Relaxed point defects in MgGeN2 (Pna21)

Each is one defect in a periodic cell, named by the atoms that it adds and removes. Nearby atoms may have rearranged, and its site needn't be the most stable one. Unless it was free, the lattice is the bulk crystal's, which may come from another functional.

One N vacancy (Ge16Mg16N31, charge -1), loosely relaxed in r2SCAN:
63
Lattice="-5.4975 -6.6068 5.1707 5.4975 -6.6068 5.1707 -5.4975 6.6068 5.1707" pbc="T T T"
N 0.532 -2.384 2.068
N -2.159 -0.924 2.085
Ge -0.31 -0.735 2.717
N -3.104 -2.596 4.453
N -3.233 -5.657 4.57
N 2.207 -5.67 4.636
N -0.528 -4.245 4.647
N -0.392 -0.806 4.639
N -3.305 0.931 4.626
Ge 3.164 -4.117 5.123
Mg -5.054 -2.488 5.109
Ge -2.339 2.458 5.146
Ge 0.412 -5.781 5.165
Ge -2.334 -4.145 5.156
Mg 0.46 -2.522 5.189
Mg -2.32 -0.838 5.169
Ge -5.1 0.84 5.166
Mg -5.039 4.167 5.152
Ge -5.053 -5.597 5.262
N 0.331 -5.886 7.036
N -2.443 -4.05 7.043
N 3.113 -4.042 7.013
N -5.163 0.71 7.037
N -2.41 2.578 7.01
N 0.557 -8.938 7.177
N -2.229 -7.553 7.204
N -4.958 -2.38 7.218
N 0.544 -2.377 7.274
N -2.206 -0.94 7.26
Mg -5.923 -4.207 7.637
Ge -3.182 -9.098 7.744
Ge 2.364 -9.052 7.748
Ge -0.422 -7.436 7.737
Mg -3.325 -5.841 7.659
Mg 2.291 -5.809 7.706
Mg -0.488 -4.128 7.73
Ge -5.912 -0.843 7.744
Mg -3.209 0.816 7.726
Mg -5.973 2.498 7.723
Ge -3.154 -2.476 7.761
Ge -0.39 -0.805 7.803
N -3.125 -9.185 9.618
N -0.351 -7.312 9.61
N -8.574 -2.595 9.617
N -3.071 -2.576 9.629
N -5.836 -0.723 9.613
N -0.6 -10.754 9.656
N -0.289 -0.632 9.667
N -3.318 -5.669 9.768
N -6.036 -4.284 9.76
N -0.55 -4.233 9.814
Mg -2.302 -7.424 10.27
Ge -2.355 -4.141 10.334
Mg -5.03 -2.5 10.264
Mg -7.792 -0.808 10.276
Mg -2.227 -0.796 10.336
Ge -5.111 -5.831 10.357
N -5.146 -5.877 12.219
N -2.421 -4.02 12.201
N -2.207 -7.563 12.364
Mg -5.951 -4.095 12.82
Ge -3.144 -9.1 12.922
Mg -3.211 -5.793 12.876

One Mg vacancy (Ge16Mg15N32, charge -1, atomic moments summing to 0.7 μB), loosely relaxed in r2SCAN:
63
Lattice="-5.4975 -6.6068 5.1707 5.4975 -6.6068 5.1707 -5.4975 6.6068 5.1707" pbc="T T T"
N 0.546 -2.361 2.045
Ge -0.402 -0.829 2.594
N -3.039 -2.588 4.478
N -0.318 -0.754 4.46
N -3.277 -5.694 4.65
N 2.215 -5.644 4.629
N -0.529 -4.226 4.643
N -3.325 0.952 4.633
Mg -5.036 -2.477 5.009
Mg 0.475 -2.498 5.144
Mg -2.275 -0.798 5.116
Mg -5.036 4.125 5.134
Ge -5.088 -5.779 5.172
Ge 0.417 -5.774 5.161
Ge -2.325 -4.148 5.171
Ge 3.18 -4.128 5.167
Ge -5.11 0.846 5.179
Ge -2.32 2.47 5.161
N -5.161 -5.884 7.041
N 0.346 -5.881 7.035
N -2.41 -4.028 7.041
N 3.101 -4.01 7.036
N -5.161 0.734 7.041
N -2.417 2.588 7.034
N -4.953 -2.349 7.142
N -2.205 -7.542 7.226
N 3.293 -7.539 7.236
N 0.541 -2.367 7.23
N -2.206 -0.929 7.207
N 0.533 -8.978 7.441
Mg -3.215 -5.799 7.71
Mg 2.29 -5.775 7.728
Mg -0.468 -4.121 7.722
Ge -3.183 -2.463 7.682
Mg -3.216 0.827 7.715
Mg -5.964 2.497 7.728
Ge -3.149 -9.077 7.753
Ge 2.324 -9.066 7.773
Ge -0.398 -7.438 7.751
Mg -5.938 -4.083 7.757
Ge -5.888 -0.833 7.763
Ge -0.412 -0.833 7.762
N -3.079 -9.192 9.625
N -0.381 -7.276 9.633
N -8.597 -2.594 9.625
N -2.95 -2.561 9.556
N -5.838 -0.65 9.588
N -0.364 -0.72 9.635
N -0.538 -10.871 9.778
N -3.312 -5.666 9.799
N -6.096 -4.353 9.757
N -0.575 -4.218 9.809
Mg -2.298 -7.416 10.308
Ge -5.114 -5.777 10.338
Mg -7.708 -0.873 10.314
Mg -2.329 -0.778 10.338
Ge -2.374 -4.159 10.364
N -5.147 -5.907 12.215
N -2.422 -4.015 12.222
N -2.202 -7.547 12.39
Mg -5.948 -4.105 12.817
Ge -3.151 -9.076 12.93
Mg -3.208 -5.801 12.909

Mg in place of one N atom (Ge16Mg17N31, charge +2, atomic moments summing to 0.7 μB), loosely relaxed in r2SCAN:
64
Lattice="-5.4975 -6.6068 5.1707 5.4975 -6.6068 5.1707 -5.4975 6.6068 5.1707" pbc="T T T"
N 0.487 -2.374 2.026
Ge -0.435 -0.798 2.613
N -3.156 -2.607 4.472
N -0.418 -0.732 4.5
N 2.14 -5.674 4.632
N -3.334 0.919 4.618
N -3.345 -5.689 4.686
N -0.586 -4.231 4.708
Ge -5.223 -5.674 5.11
Ge 3.065 -4.122 5.123
Mg -5.116 -2.455 5.114
Mg 0.423 -2.457 5.083
Mg -2.343 -0.834 5.141
Ge -2.385 2.455 5.141
Mg -5.113 4.126 5.101
Ge 0.359 -5.789 5.175
Ge -2.395 -4.149 5.185
Ge -5.1 0.834 5.174
N 3.005 -4.03 7
N -5.188 0.72 7.027
N -2.45 2.597 7.003
N 0.566 -9.039 7.149
N 0.218 -5.9 7.069
N -2.475 -4.151 7.099
N -2.254 -7.493 7.22
N 3.254 -7.545 7.225
Mg -3.725 -5.916 7.194
N -4.982 -2.379 7.21
N 0.571 -2.25 7.152
N -2.245 -0.99 7.215
N -7.716 -0.937 7.258
Mg -0.368 -3.936 7.488
Ge -3.214 -9.08 7.724
Ge -0.377 -7.581 7.662
Mg 2.224 -5.806 7.708
Mg -6.073 -4.073 7.671
Ge -0.445 -0.785 7.726
Mg -3.236 0.802 7.707
Ge 2.352 -9.092 7.772
Ge -3.188 -2.514 7.773
Ge -5.919 -0.83 7.757
Mg -5.973 2.478 7.768
Mg -1.681 -5.717 8.497
N -3.166 -9.19 9.583
N -0.48 -7.267 9.553
N -8.651 -2.613 9.612
N -3.125 -2.575 9.637
N -5.87 -0.724 9.625
N -0.391 -0.675 9.596
N -0.659 -10.764 9.7
N -3.318 -5.666 9.739
N -6.086 -4.269 9.735
N -0.64 -4.294 9.678
Mg -5.074 -2.517 10.23
Mg -7.816 -0.853 10.246
Ge -5.131 -5.789 10.308
Mg -2.327 -0.804 10.303
Mg -2.405 -7.499 10.393
Ge -2.415 -4.089 10.399
N -5.178 -5.858 12.176
N -2.412 -4.044 12.245
Mg -6.011 -4.125 12.82
Ge -3.179 -9.068 12.927
Mg -3.258 -5.802 12.922
